Relaxed point defects in Mg2SiO4 (Imma)

Each is one defect in a periodic cell, named by the atoms that it adds and removes. Nearby atoms may have rearranged, and its site needn't be the most stable one. Unless it was free, the lattice is the bulk crystal's, which may come from another functional.

One interstitial He atom (HeMg16O32Si8), relaxed in r2SCAN with the lattice free:
57
Lattice="-11.4041 -0.0003 0.0001 8.5529 -5.7277 4.1503 -17.1059 11.4552 -0.0002" pbc="T T T"
O -9.93 1.343 0.09
O -7.176 1.34 0.088
O -12.894 1.388 0.054
O -4.213 1.385 0.053
O -15.616 4.297 0.054
O -12.892 4.3 0.053
O -9.93 4.344 0.087
O -7.177 4.342 0.089
Mg -11.399 2.844 0.24
Mg -5.707 2.841 0.24
Si -8.552 1.323 0.984
Si -2.852 1.354 0.96
Si -14.254 4.331 0.96
Si -8.554 4.362 0.984
O -17.106 8.57 1.682
O -14.255 2.842 1.79
O -8.553 2.843 1.787
O -22.808 8.57 1.796
Mg -1.436 -1.471 2.033
Mg 1.431 -1.477 2.036
O -8.552 0.072 2.041
O -2.852 0.096 2.018
O -14.254 5.589 2.017
O -8.554 5.613 2.041
Mg -18.537 7.162 2.035
Mg -15.669 7.156 2.031
Mg -7.124 -1.486 2.076
Mg -4.276 -1.481 2.072
O -11.416 0.082 2.116
O -5.69 0.085 2.116
O -17.095 5.603 2.115
O -11.416 5.6 2.116
Mg -21.387 7.171 2.076
Mg -12.83 7.166 2.072
O -11.414 2.842 2.338
O -5.692 2.842 2.338
O -2.838 -2.882 2.351
O 2.838 -2.888 2.351
Si -11.414 1.349 3.166
Si -5.692 1.349 3.164
Si -17.096 4.336 3.165
Si -11.414 4.336 3.164
He 0 -2.886 3.662
Mg -14.255 2.842 3.902
Mg -8.553 2.843 3.856
Mg -8.548 -0.019 4.142
Mg -2.856 -0.014 4.145
O -12.769 1.392 4.082
O -10.05 1.383 4.063
O -7.056 1.377 4.063
O -4.338 1.387 4.082
O -15.742 4.293 4.082
O -12.768 4.298 4.082
O -10.05 4.308 4.063
O -7.056 4.302 4.063
Mg -14.25 5.699 4.145
Mg -8.558 5.704 4.142

One interstitial H atom (HMg32O64Si16, net moment 1 μB), relaxed in r2SCAN with the lattice free:
113
Lattice="-5.7067 0 8.2531 5.7067 0 8.2531 -17.1202 11.4451 0" pbc="T T T"
Mg 0.001 0 0.002
O -8.567 5.617 2.011
O 0.001 0.113 2.108
Mg -9.986 7.188 2.059
Mg -15.693 9.981 2.059
O -5.706 2.862 2.312
O -14.266 8.584 2.333
Si 0.001 1.369 3.165
Si -5.706 4.337 3.175
Mg -2.848 2.862 3.883
O -4.308 1.364 4.042
O -7.104 4.36 4.042
O -4.308 4.36 4.042
O -1.36 1.403 4.068
Mg -8.573 5.736 4.122
Mg -14.28 11.434 4.122
O -12.773 7.132 4.187
O -10.052 7.132 4.187
O -15.759 10.038 4.187
O -12.777 10.035 4.19
Mg -14.266 8.585 4.366
H -5.706 2.862 4.707
Si -11.412 7.097 5.094
Si -17.119 10.072 5.094
O -2.859 2.862 5.917
O -11.412 8.586 5.921
O -11.412 5.838 6.147
O -5.706 5.829 6.14
O -17.119 11.331 6.147
Mg -4.265 1.444 6.196
Mg -1.424 1.459 6.189
Mg 1.426 1.459 6.189
Mg -9.987 4.265 6.189
Mg -7.147 4.28 6.196
Mg -4.265 4.28 6.196
O -8.562 5.839 6.234
O -19.969 11.331 6.234
O -14.269 11.331 6.234
O -5.706 2.862 6.495
O 0.001 2.862 6.457
O -14.266 8.585 6.463
O -8.559 8.585 6.463
Si -14.265 7.096 7.29
Si -8.56 7.096 7.29
Si -19.971 10.073 7.29
Si -14.267 10.073 7.29
Mg -17.119 8.587 8.014
Mg -11.412 8.582 8.014
O -15.631 7.128 8.189
O -12.902 7.127 8.194
O -9.922 7.127 8.194
O -7.194 7.128 8.189
O -18.609 10.042 8.194
O -15.629 10.042 8.194
O -12.9 10.041 8.189
O -9.924 10.041 8.189
Mg 0.001 0.003 8.261
O -7.194 1.406 8.313
O -4.217 1.406 8.313
O -1.492 1.405 8.31
O 1.494 1.405 8.31
O -9.919 4.319 8.31
O -7.194 4.318 8.313
O -4.217 4.318 8.313
O -1.492 4.319 8.31
Mg -11.412 5.721 8.261
Mg -5.706 5.724 8.255
Mg -5.706 2.862 8.521
Mg 0.001 2.862 8.489
Si -2.853 1.37 9.216
Si 2.855 1.37 9.216
Si -8.558 4.354 9.216
Si -2.853 4.354 9.216
O -8.555 2.862 10.042
O -2.856 2.862 10.042
O -17.119 8.587 10.046
O -11.412 8.582 10.046
O -2.861 0.107 10.264
O 2.863 0.107 10.264
O -8.551 5.617 10.264
Mg -12.837 7.177 10.32
Mg -9.988 7.177 10.32
Mg -7.132 7.188 10.312
Mg -18.544 9.992 10.32
Mg -15.694 9.993 10.32
Mg -12.839 9.981 10.312
O 0.001 0.121 10.365
O -11.412 5.603 10.365
O -5.706 5.611 10.361
O -5.706 2.862 10.595
O -14.266 8.585 10.586
Si 0.001 1.387 11.428
Si -5.706 4.355 11.418
Mg -2.857 2.862 12.136
O -4.344 1.403 12.321
O -1.397 1.364 12.295
O -7.067 4.321 12.321
O -4.344 4.321 12.321
Mg -8.545 5.736 12.375
O -12.777 7.134 12.444
O -10.048 7.134 12.444
O -15.754 10.035 12.444
O -12.773 10.038 12.44
Mg -14.251 11.434 12.375
Mg -14.266 8.585 12.619
Si -11.412 7.095 13.343
Si -17.119 10.074 13.343
O -2.846 2.862 14.17
O -11.412 8.583 14.175
Mg -1.44 1.444 14.449
Mg -7.131 4.265 14.442
O -17.119 11.34 14.393
O -8.556 5.839 14.488

One interstitial Al atom (AlMg32O64Si16), relaxed in r2SCAN with the lattice free:
113
Lattice="-5.7128 0.0947 8.341 5.7126 0.0948 8.341 17.138 11.6129 0.1308" pbc="T T T"
Mg 0.002 0.027 0.07
O 11.427 8.422 1.761
O 8.555 5.642 2.13
O 0.002 0.156 2.189
Mg 9.996 7.132 2.169
Mg 15.719 10.143 2.238
O 5.715 3.162 2.535
Si 0.002 1.431 3.241
Si 5.715 4.611 3.35
Mg 2.822 3.04 4.035
Mg 2.871 0.119 4.138
O 1.369 1.488 4.143
O 12.724 10.306 4.135
O 4.26 1.738 4.315
O 4.351 4.548 4.261
O 7.078 4.548 4.261
Mg 8.581 5.881 4.307
O 10.074 7.279 4.323
O 12.781 7.279 4.323
O 15.758 10.24 4.334
Mg 14.277 8.74 4.461
Si 17.14 10.281 5.229
Si 11.427 7.249 5.263
O 2.823 3.019 6.109
O 11.427 8.684 6.145
Mg -1.432 1.572 6.279
Mg 1.436 1.572 6.279
O 5.715 6.034 6.315
O 11.427 5.959 6.295
O 17.14 11.558 6.271
Mg 4.283 1.615 6.374
Mg 4.271 4.423 6.365
Mg 7.158 4.423 6.366
Mg 10.019 4.391 6.375
O 8.611 5.991 6.39
O 14.231 11.535 6.366
O 20.049 11.535 6.366
O 0.002 2.955 6.616
O 8.657 8.755 6.57
O 14.197 8.755 6.57
O 5.715 3.051 6.651
Si 8.619 7.26 7.429
Si 14.235 7.26 7.429
Si 14.235 10.256 7.39
Mg 17.14 8.669 8.075
Mg 11.427 8.777 8.232
O 15.639 10.162 8.196
O 18.641 10.162 8.196
O 7.252 7.281 8.316
O 15.603 7.281 8.316
Mg 17.14 11.599 8.333
O -1.47 1.446 8.436
O 1.473 1.446 8.436
Mg 5.715 5.877 8.415
Mg 11.427 5.877 8.44
O 9.955 7.302 8.376
O 12.9 7.302 8.376
O 9.918 10.252 8.392
O 12.937 10.252 8.392
O 4.2 1.524 8.492
O 7.229 1.524 8.492
O 1.469 4.456 8.504
O 4.207 4.47 8.503
O 7.222 4.47 8.503
O 9.96 4.457 8.504
Mg 0.002 2.937 8.705
Mg 5.715 3.004 8.672
Si -2.817 1.47 9.372
Si 2.821 1.471 9.372
Si 2.838 4.478 9.404
Si 8.591 4.478 9.404
Mg 15.591 9.894 10.147
Mg 18.689 9.894 10.148
O 2.822 2.97 10.208
O 8.607 2.97 10.208
O 17.14 11.02 10.179
O 11.427 8.845 10.263
O -2.813 0.174 10.39
O 2.817 0.174 10.39
O 5.715 5.731 10.539
O 8.587 5.737 10.471
Mg 7.146 7.227 10.51
Mg 10.017 7.381 10.507
Mg 12.838 7.381 10.507
O 11.427 5.917 10.583
Mg 12.848 10.237 10.579
O 5.715 3.029 10.784
O 8.605 8.717 10.778
O 14.25 8.717 10.778
Si 5.715 4.512 11.626
Si 17.14 11.339 11.733
Si 0.002 1.843 11.846
Mg 2.895 3.135 12.376
Mg 2.846 0.213 12.479
O 4.347 1.583 12.484
O 4.36 4.532 12.539
O 7.069 4.532 12.539
O 15.843 10.401 12.477
Mg 8.561 5.976 12.648
O 1.456 1.832 12.656
O 10.06 7.393 12.673
O 12.794 7.393 12.673
O 12.81 10.334 12.675
Mg 14.29 8.835 12.802
Si 11.427 7.364 13.573
Al 17.14 10.441 13.878
O 11.427 8.871 14.372
O 2.894 3.114 14.45
Mg 1.433 1.71 14.715
Mg 7.123 4.486 14.716
O 8.531 6.086 14.731
O 0.002 0.225 14.773
Si 14.333 10.351 15.731

One interstitial Ni atom (Mg32NiO64Si16), relaxed in r2SCAN with the lattice free:
113
Lattice="-5.7041 -0.0096 8.3091 5.7331 0.0016 8.329 -17.1445 11.4402 -0.0353" pbc="T T T"
O -8.561 5.609 2.016
Mg -9.968 7.135 2.043
O 0.004 0.122 2.125
Mg -15.766 9.99 2.082
O -5.711 2.886 2.342
O -14.33 8.587 2.278
Si 0.023 1.383 3.182
Si -5.706 4.364 3.174
Ni -11.882 9.013 3.312
Mg -2.848 2.871 3.903
O -4.339 1.415 4.067
O -1.338 1.422 4.091
O -7.068 4.326 4.082
O -4.344 4.329 4.083
Mg -8.562 5.719 4.149
Mg -2.808 0.03 4.16
O -10.049 7.112 4.218
O -15.757 10.046 4.182
O -12.813 7.079 4.285
Mg -14.309 8.567 4.383
O -12.854 10.033 4.536
Si -11.408 7.101 5.148
Si -17.124 10.083 5.082
O -2.839 2.873 5.944
O -11.343 8.546 6.064
O -17.112 11.343 6.135
Mg -4.267 1.469 6.226
Mg -1.406 1.48 6.231
Mg 1.46 1.48 6.227
Mg -9.986 4.263 6.217
Mg -7.127 4.266 6.217
Mg -4.266 4.27 6.228
O -11.403 5.817 6.186
O -5.699 5.848 6.169
O -8.558 5.833 6.261
O -19.956 11.37 6.255
O -14.282 11.361 6.286
O -5.698 2.875 6.502
O 0.024 2.869 6.516
O -14.281 8.575 6.504
O -8.544 8.582 6.485
Si -14.26 7.08 7.314
Si -8.561 7.094 7.315
Si -19.987 10.076 7.254
Si -14.256 10.077 7.312
Mg -17.084 8.555 7.964
Mg -11.402 8.578 8.088
O -18.581 10.036 8.107
O -15.626 7.094 8.209
O -12.907 7.116 8.237
O -9.909 7.119 8.244
O -7.19 7.123 8.209
O -15.627 10.042 8.216
O -12.898 10.045 8.229
O -9.874 10.052 8.24
Mg -5.684 0.008 8.316
Mg 0.063 0.029 8.263
Mg -11.411 5.716 8.288
Mg -5.689 5.722 8.295
O -7.181 1.41 8.373
O -4.208 1.429 8.368
O -1.478 1.411 8.366
O 1.535 1.43 8.366
O -9.919 4.315 8.36
O -7.193 4.324 8.362
O -4.197 4.323 8.372
O -1.47 4.325 8.373
Mg -5.7 2.869 8.546
Mg 0.024 2.87 8.562
Si -2.846 1.403 9.264
Si 2.887 1.386 9.286
Si -8.558 4.346 9.266
Si -2.833 4.361 9.276
O -17.085 8.453 9.95
Mg -18.744 10.086 10.038
O -8.552 2.862 10.101
O -2.831 2.875 10.11
O -11.43 8.586 10.104
O -2.872 0.143 10.326
O 2.883 0.129 10.349
O -8.562 5.6 10.332
Mg -7.176 7.13 10.299
Mg -15.702 10.029 10.338
O 0.026 0.189 10.365
O -11.415 5.612 10.422
O -5.7 5.597 10.428
Mg -12.849 7.179 10.37
Mg -10.004 7.17 10.376
Mg -12.86 9.992 10.36
O -14.287 8.589 10.648
O -5.684 2.858 10.66
Si 0.034 1.384 11.483
Si -5.689 4.347 11.494
Mg -2.82 2.859 12.223
O -4.315 1.399 12.396
O -1.326 1.387 12.4
O -7.055 4.308 12.396
O -4.324 4.314 12.399
Mg -2.814 -0.009 12.49
Mg -8.553 5.706 12.468
O -12.771 7.122 12.507
O -10.044 7.119 12.506
O -12.742 10.049 12.498
Mg -14.252 8.584 12.688
O -15.609 10.09 12.698
Si -11.407 7.087 13.411
Si -17.038 10.044 13.534
O -11.391 8.585 14.228
O -2.818 2.864 14.262
Mg -7.107 4.267 14.536
O -17.068 11.352 14.544
Mg -1.385 1.454 14.561
O -8.542 5.82 14.59

One interstitial Fe atom (FeMg32O64Si16, net moment 2 μB), relaxed in r2SCAN with the lattice free:
113
Lattice="-5.7183 -0.0001 8.3349 5.7233 -0.0001 8.3383 17.1624 11.4354 0.0051" pbc="T T T"
O 8.576 5.584 2.031
O 0 0.106 2.125
Mg 9.983 7.116 2.052
Mg 15.751 9.982 2.111
O 5.723 2.853 2.356
O 14.276 8.568 2.37
Si -0.003 1.363 3.186
Si 5.718 4.337 3.188
Fe 11.991 8.57 3.375
Mg 2.857 2.857 3.913
O 1.359 1.4 4.096
O 4.354 1.403 4.084
O 4.355 4.309 4.097
O 7.08 4.3 4.098
Mg 2.853 0.007 4.168
Mg 8.574 5.693 4.17
O 15.819 10.035 4.223
Mg 14.306 11.423 4.197
O 10.022 7.079 4.283
O 12.939 7.132 4.522
Mg 14.415 8.568 4.498
O 12.94 10.003 4.524
Si 17.179 10.07 5.13
Si 11.42 7.17 5.203
Si 11.42 9.965 5.203
O 2.856 2.85 5.954
Mg 4.297 1.434 6.232
Mg -1.437 1.467 6.242
Mg 1.432 1.462 6.24
Mg 4.284 4.233 6.244
Mg 7.152 4.238 6.242
Mg 10.017 4.266 6.234
O 5.722 5.815 6.187
O 11.408 5.833 6.222
O 11.336 8.567 6.201
O 17.163 11.321 6.191
O 8.57 5.807 6.293
O 14.321 11.346 6.336
O 20.012 11.328 6.297
O 5.721 2.847 6.527
O 0 2.852 6.525
O 8.572 8.568 6.515
O 14.328 8.568 6.58
Si 8.585 7.075 7.33
Si 20.027 10.06 7.333
Si 14.286 7.064 7.373
Si 14.286 10.071 7.373
Mg 17.101 8.568 8
O 7.189 7.108 8.197
Mg 11.425 8.568 8.168
O 18.631 10.027 8.2
Mg -0.032 0.012 8.284
Mg 5.689 5.688 8.286
Mg 11.429 5.712 8.317
O 9.902 7.104 8.304
O 12.932 7.103 8.295
O 15.658 7.085 8.267
O 9.902 10.031 8.304
O 12.932 10.032 8.295
O 15.658 10.05 8.267
O -1.501 1.41 8.391
O 1.5 1.389 8.39
O 4.228 1.402 8.387
O 7.211 1.397 8.397
O 1.491 4.303 8.395
O 4.22 4.29 8.393
O 7.221 4.311 8.392
O 9.949 4.297 8.389
Mg 5.724 2.845 8.575
Mg 0.003 2.855 8.573
Si -2.866 1.364 9.295
Si 2.869 1.379 9.289
Si 2.855 4.335 9.297
Si 8.59 4.321 9.291
O 17.075 8.567 9.977
O 8.579 2.848 10.134
O 2.858 2.852 10.132
Mg 7.254 7.037 10.179
O 11.438 8.568 10.172
Mg 18.696 10.099 10.182
O -2.863 0.116 10.364
O 0.012 0.124 10.432
O 2.884 0.127 10.362
O 5.733 5.576 10.434
O 8.604 5.573 10.364
Mg 10.032 7.153 10.446
Mg 12.878 7.158 10.423
Mg 12.878 9.978 10.423
Mg 15.706 10.019 10.39
O 11.444 5.594 10.465
O 5.726 2.847 10.692
O 14.308 8.568 10.692
Si 0.002 1.36 11.519
Si 5.723 4.34 11.521
Mg 2.859 2.843 12.25
O 1.365 1.376 12.427
O 4.357 1.391 12.433
O 4.357 4.297 12.421
O 7.085 4.323 12.429
Mg 8.588 5.712 12.532
O 10.1 7.1 12.558
O 12.815 7.105 12.557
O 12.815 10.03 12.556
O 15.745 10.056 12.622
Mg 14.31 8.568 12.735
Si 11.461 7.066 13.465
O 2.859 2.85 14.291
O 11.443 8.568 14.279
Mg 1.42 1.426 14.578
Mg 7.141 4.273 14.58
O 17.131 11.302 14.56
O 8.603 5.789 14.671
Mg 17.152 11.423 16.655

One interstitial P atom (Mg32O64PSi16, net moment 1 μB), relaxed in r2SCAN with the lattice free:
113
Lattice="-5.7062 0.1016 8.3962 5.7061 0.1016 8.3963 17.1183 11.5651 0.1408" pbc="T T T"
O 8.521 5.673 2.066
Mg 9.965 7.241 2.097
O 0.002 0.131 2.294
Mg 15.684 10.091 2.308
O 5.709 2.911 2.447
Si 0.002 1.427 3.306
Si 5.709 4.412 3.259
Mg 2.877 2.919 3.996
O 12.858 10.045 4.057
O 4.366 1.433 4.211
O 1.381 1.461 4.189
O 4.354 4.399 4.183
O 7.063 4.399 4.183
Mg 8.54 5.764 4.174
O 10.03 7.06 4.154
O 12.799 7.06 4.154
O 15.739 10.174 4.403
Mg 14.218 11.588 4.352
Mg 14.286 8.632 4.477
Si 11.415 9.816 4.732
Si 11.415 6.95 5.028
Si 17.121 10.23 5.298
O 11.415 8.433 5.667
O 2.845 3.021 6.049
O 11.415 5.826 6.215
Mg -1.431 1.542 6.3
Mg 1.436 1.542 6.3
Mg 9.999 4.357 6.332
O 5.708 6.002 6.321
O 17.121 11.499 6.347
Mg 4.252 1.736 6.431
Mg 4.27 4.484 6.356
Mg 7.147 4.484 6.356
O 8.59 6.044 6.398
O 14.215 11.562 6.491
O 20.027 11.562 6.491
O 0.002 2.925 6.613
P 11.415 10.547 6.645
O 5.708 3.145 6.663
O 8.617 8.819 6.698
O 14.212 8.819 6.698
Si 8.596 7.295 7.472
Si 14.234 7.295 7.472
Si 14.251 10.307 7.566
Si 19.991 10.308 7.566
Mg 17.121 8.779 8.199
Mg 0.002 0.129 8.387
Mg 5.708 5.904 8.432
Mg 11.415 5.885 8.4
O 7.22 7.317 8.373
O 9.966 7.322 8.381
O 12.863 7.322 8.381
O 15.609 7.317 8.373
Mg 11.415 8.834 8.376
O 15.672 10.26 8.393
O 18.57 10.26 8.393
O -1.495 1.526 8.482
O 1.5 1.526 8.482
O 1.473 4.468 8.478
O 4.186 4.507 8.51
O 7.231 4.507 8.51
O 9.944 4.468 8.478
O 4.202 1.651 8.596
O 7.215 1.651 8.596
Mg 5.708 0.308 8.735
Mg 0.002 2.986 8.673
Mg 5.708 3.093 8.7
O 9.776 10.369 8.68
O 13.053 10.369 8.68
Si 2.822 4.515 9.411
Si 8.595 4.515 9.411
Si -2.82 1.54 9.452
Si 2.825 1.54 9.452
O 2.788 3.041 10.271
O 8.629 3.041 10.271
O 17.121 8.768 10.255
O 11.415 8.796 10.36
O -2.829 0.28 10.499
O 2.834 0.281 10.499
O 5.708 5.73 10.538
O 8.602 5.775 10.462
Mg 7.158 7.343 10.493
Mg 10.003 7.351 10.542
Mg 12.826 7.351 10.542
Mg 15.626 10.18 10.45
Mg 18.615 10.18 10.45
O 0.002 0.273 10.555
O 11.415 5.77 10.589
Mg 12.851 10.193 10.704
O 5.708 2.987 10.823
O 8.596 8.731 10.812
O 14.233 8.731 10.812
Si 5.708 4.488 11.62
Si 0.002 1.499 11.658
Mg 2.834 3.021 12.392
O 4.347 4.46 12.535
O 7.07 4.46 12.535
O 15.677 10.146 12.453
O 1.345 1.534 12.607
O 4.33 1.562 12.586
Mg 8.583 5.866 12.57
O 10.059 7.324 12.719
O 12.77 7.324 12.719
Mg 14.317 11.69 12.748
O 12.796 10.275 12.8
Mg 14.25 8.734 12.873
Si 11.415 7.334 13.636
O 2.865 3.123 14.445
O 11.415 8.817 14.481
Mg 7.124 4.458 14.728
Mg 1.459 1.837 14.827
O 8.533 6.146 14.794
O 0.002 0.63 15.165

One interstitial B atom (BMg32O64Si16, net moment 1 μB), relaxed in r2SCAN with the lattice free:
113
Lattice="-5.665 0.0818 8.2864 5.7337 0.0956 8.3336 -17.0841 11.5544 0.0519" pbc="T T T"
O -11.384 8.505 1.786
O 0.01 0.177 2.118
O -8.522 5.626 2.057
Mg -9.948 7.177 2.09
Mg -15.645 10.118 2.092
O -14.236 8.649 2.358
O -5.631 3.297 2.484
Si 0.026 1.433 3.177
Si -5.661 4.683 3.33
Mg -2.799 3.026 4
O -1.333 1.489 4.094
O -7.037 4.535 4.213
O -4.303 4.566 4.241
Mg -8.538 5.859 4.229
O -12.726 7.247 4.229
O -10.013 7.239 4.234
O -15.687 10.203 4.208
O -12.727 10.205 4.21
O -4.265 1.664 4.267
Mg -14.208 8.73 4.396
Si -11.37 7.23 5.148
Si -17.065 10.217 5.088
O -2.79 3.02 6.034
O -11.37 8.74 5.953
Mg 1.431 1.548 6.084
O -17.065 11.519 6.104
Mg -1.414 1.578 6.188
O -11.358 5.966 6.208
Mg -4.227 1.588 6.284
Mg -9.941 4.355 6.281
Mg -7.106 4.387 6.29
Mg -4.232 4.41 6.306
O -8.546 5.948 6.328
O -5.669 6.004 6.258
O -19.94 11.485 6.263
O -14.219 11.545 6.298
O -14.152 8.731 6.49
O -8.587 8.705 6.505
O 0.06 2.928 6.579
O -5.68 2.978 6.555
Si -14.178 7.245 7.338
Si -14.188 10.236 7.307
Si -8.538 7.227 7.362
Mg -17.054 8.658 8.05
Mg -11.369 8.768 8.089
O -18.606 10.07 8.143
O -15.568 10.142 8.143
Mg -17.186 11.426 8.055
O -1.532 1.427 8.225
O -15.543 7.247 8.234
O -7.175 7.246 8.262
O -12.829 7.292 8.268
O -9.887 7.283 8.287
O -12.859 10.234 8.265
O -9.901 10.227 8.27
O -7.239 1.497 8.366
O -4.213 1.496 8.382
O -9.887 4.412 8.416
O -7.161 4.435 8.411
O -4.169 4.444 8.415
O -1.429 4.471 8.421
Mg -11.347 5.872 8.357
Mg -5.662 5.855 8.352
Mg -11.384 11.643 8.357
Mg -5.68 2.973 8.577
Mg -0.063 2.961 8.657
O 1.354 1.404 8.78
Si -2.808 1.446 9.241
Si -8.523 4.47 9.323
Si -2.802 4.476 9.317
Si 2.899 1.467 9.444
B 0.417 0.945 10.029
O -17.04 11.2 9.963
O -2.765 2.949 10.084
O -11.347 8.828 10.138
O -8.491 2.97 10.161
O -2.78 0.18 10.285
Mg -18.483 10.029 10.305
Mg -15.604 10.001 10.318
O 2.944 0.159 10.414
O -8.515 5.732 10.377
Mg -7.085 7.282 10.412
Mg -12.761 7.394 10.399
Mg -9.93 7.409 10.415
O -5.646 5.742 10.456
O -11.345 5.958 10.499
Mg -12.765 10.191 10.454
O -5.644 3.025 10.676
O -14.185 8.721 10.672
Si -5.632 4.507 11.528
Si 0.161 1.896 11.597
Mg -2.751 3.087 12.228
O -4.248 1.565 12.336
Mg -2.719 0.17 12.358
O -1.258 1.673 12.423
O -6.982 4.513 12.45
O -4.273 4.491 12.44
Mg 2.845 0.174 12.463
Mg -8.47 5.967 12.545
O -15.687 10.296 12.502
O -12.71 10.275 12.549
O -12.702 7.363 12.574
O -9.973 7.378 12.577
Mg -14.207 8.808 12.707
Si -17.04 10.335 13.421
Si -11.337 7.341 13.481
O -2.802 3.042 14.295
O -11.33 8.842 14.283
Mg -1.365 1.652 14.533
O -17.047 11.584 14.501
Mg -7.034 4.482 14.595
O -8.446 6.07 14.634
Si -14.234 10.288 15.609

One interstitial C atom (CMg32O64Si16, net moment 2 μB), relaxed in r2SCAN with the lattice free:
113
Lattice="-5.7026 -0.0736 8.3019 5.7026 -0.0736 8.3019 17.1079 11.5529 -0.1018" pbc="T T T"
O 8.556 5.618 2.024
Mg 15.689 10.043 1.955
O 0.017 0.11 2.09
Mg 9.994 7.217 2.067
O 5.654 2.892 2.299
O 14.259 8.655 2.292
Si 0.029 1.391 3.117
Si 5.679 4.378 3.145
Mg 2.853 2.854 3.878
O 7.044 4.364 4.043
Mg 2.853 -0.016 4.148
O 1.365 1.393 4.065
O 4.341 1.393 4.065
O 4.327 4.33 4.066
Mg 8.556 5.767 4.118
O 12.746 10.164 4.052
O 15.771 10.164 4.052
O 10.057 7.181 4.186
O 12.797 7.177 4.188
Mg 14.259 8.706 4.373
Si 17.084 10.164 5.033
Si 11.427 7.154 5.085
O -2.849 0.413 5.857
O 2.853 2.804 5.925
O 8.556 3.004 5.884
O 11.447 8.67 5.88
Mg -1.374 1.615 6.113
O 5.688 5.897 6.149
O 11.423 5.897 6.149
C 14.259 10.737 6.102
O 17.073 11.434 6.079
Mg 1.428 1.419 6.223
Mg 4.278 1.419 6.223
Mg 4.267 4.233 6.192
Mg 7.122 4.351 6.182
Mg 9.99 4.351 6.182
O 8.556 5.877 6.221
O 19.961 11.368 6.194
O 0.02 2.898 6.47
O 5.687 2.898 6.47
O 8.556 8.599 6.453
O 14.259 8.321 6.58
Si 8.556 7.114 7.292
Si 19.961 10.106 7.25
Si 14.259 6.888 7.386
Si 14.259 9.719 7.498
Mg 11.384 8.534 8.03
Mg 17.133 8.534 8.03
O 9.931 10.056 8.144
O 18.586 10.056 8.144
O 7.199 7.115 8.204
O 9.912 7.115 8.204
Mg 11.454 11.456 8.176
Mg 17.063 11.456 8.176
O -1.498 1.323 8.296
O 1.477 1.344 8.327
O 4.23 1.344 8.327
O 7.204 1.323 8.296
O 7.197 4.288 8.325
O 9.915 4.288 8.325
Mg 5.717 5.673 8.309
Mg 11.395 5.673 8.309
O 12.893 7.008 8.283
O 15.624 7.008 8.283
O 12.868 9.91 8.315
O 15.649 9.91 8.315
O 1.49 4.263 8.356
O 4.216 4.263 8.356
Mg -0.009 2.812 8.508
Mg 5.716 2.812 8.508
Si -2.849 1.287 9.224
Si 2.853 1.312 9.213
Si 8.556 4.303 9.239
Si 2.853 4.29 9.262
O 8.556 2.795 10.044
O 2.853 2.79 10.065
O 11.388 8.541 10.078
O 17.129 8.541 10.078
O 2.853 0.025 10.236
O -2.849 0.042 10.305
O 8.556 5.561 10.3
Mg 18.53 9.97 10.257
O -0.014 0.036 10.391
O 5.732 5.572 10.405
O 11.38 5.572 10.405
Mg 12.82 7.144 10.369
Mg 7.144 7.157 10.364
Mg 9.968 7.157 10.364
Mg 12.807 9.964 10.363
Mg 15.71 9.964 10.363
O 5.755 2.819 10.601
O 14.259 8.558 10.626
Si -0.026 1.317 11.419
Si 5.73 4.304 11.447
Mg 2.853 0.027 12.214
Mg 2.853 2.861 12.159
O 1.348 1.408 12.283
O 4.359 1.408 12.283
O 4.365 4.29 12.345
O 7.082 4.257 12.368
Mg 8.556 5.677 12.439
O 10.018 7.103 12.49
O 12.758 7.107 12.488
O 12.769 10.047 12.457
O 15.748 10.047 12.457
Mg 14.259 8.572 12.657
Si 17.136 10.09 13.335
Si 11.387 7.08 13.387
O 11.368 8.597 14.182
Mg 1.378 1.541 14.415
O 17.147 11.36 14.381
Mg 7.142 4.159 14.494
O 8.556 5.624 14.574
